Relaxed point defects in InBiS2Se (Pnma)

Each is one defect in a periodic cell, named by the atoms that it adds and removes. Nearby atoms may have rearranged, and its site needn't be the most stable one. Unless it was free, the lattice is the bulk crystal's, which may come from another functional.

One In vacancy (Bi12In11S24Se12, net moment 1 μB), relaxed in r2SCAN:
59
Lattice="-9.4531 -3.997 0 -18.9063 -19.9852 0 -9.4531 -7.9941 13.5436" pbc="T T T"
S -21.858 -18.9 0.228
S -12.618 -10.86 0.331
S -3.171 -2.965 0.259
In -17.276 -14.875 0.527
In -7.864 -7.009 0.567
Se -27.018 -23.013 1.432
S -9.354 -8.949 1.542
S -18.85 -17.201 1.619
S -9.445 -4.853 1.607
Bi -14.093 -9.11 1.669
Bi -23.792 -21.137 1.95
Bi -14.303 -13.079 2.161
Se -15.931 -10.966 2.83
Se -16.055 -15.085 2.86
Se -20.861 -19.011 3.942
Se -11.376 -10.994 3.865
Se -11.388 -6.989 3.909
Bi -19.147 -17.013 4.821
Bi -9.661 -8.976 4.821
Bi -28.577 -25.01 4.898
S -14.234 -13.002 5.232
S -14.334 -8.948 5.214
S -23.783 -21.02 5.266
In -12.869 -10.922 6.106
In -31.801 -27.002 6.154
In -22.318 -19.04 6.169
S -26.933 -22.987 6.481
S -17.461 -14.984 6.461
S -8.034 -7.006 6.502
S -20.506 -16.98 7.049
S -11.099 -9.025 7.009
S -30.003 -24.984 7.071
In -15.7 -12.947 7.322
In -25.075 -21.007 7.447
In -6.217 -5.03 7.361
S -23.692 -23.009 8.318
S -23.71 -18.953 8.291
S -14.232 -11.006 8.254
Bi -28.335 -22.989 8.675
Bi -18.856 -14.988 8.651
Bi -9.383 -7.009 8.977
Se -26.566 -24.954 9.613
Se -26.622 -20.987 9.616
Se -17.085 -13.033 9.6
Se -21.626 -20.855 10.669
Se -21.685 -16.915 10.704
Se -12.273 -9.003 10.661
Bi -23.392 -18.909 11.512
Bi -23.364 -22.944 11.644
Bi -14.027 -10.928 11.584
S -28.148 -27.054 11.817
S -28.292 -23.012 12.139
S -18.816 -14.971 12.089
In -29.48 -25.207 12.799
In -10.677 -8.874 12.828
In -20.23 -16.961 12.984
S -34.409 -28.793 13.195
S -15.65 -13.037 13.207
S -25.004 -20.977 13.309
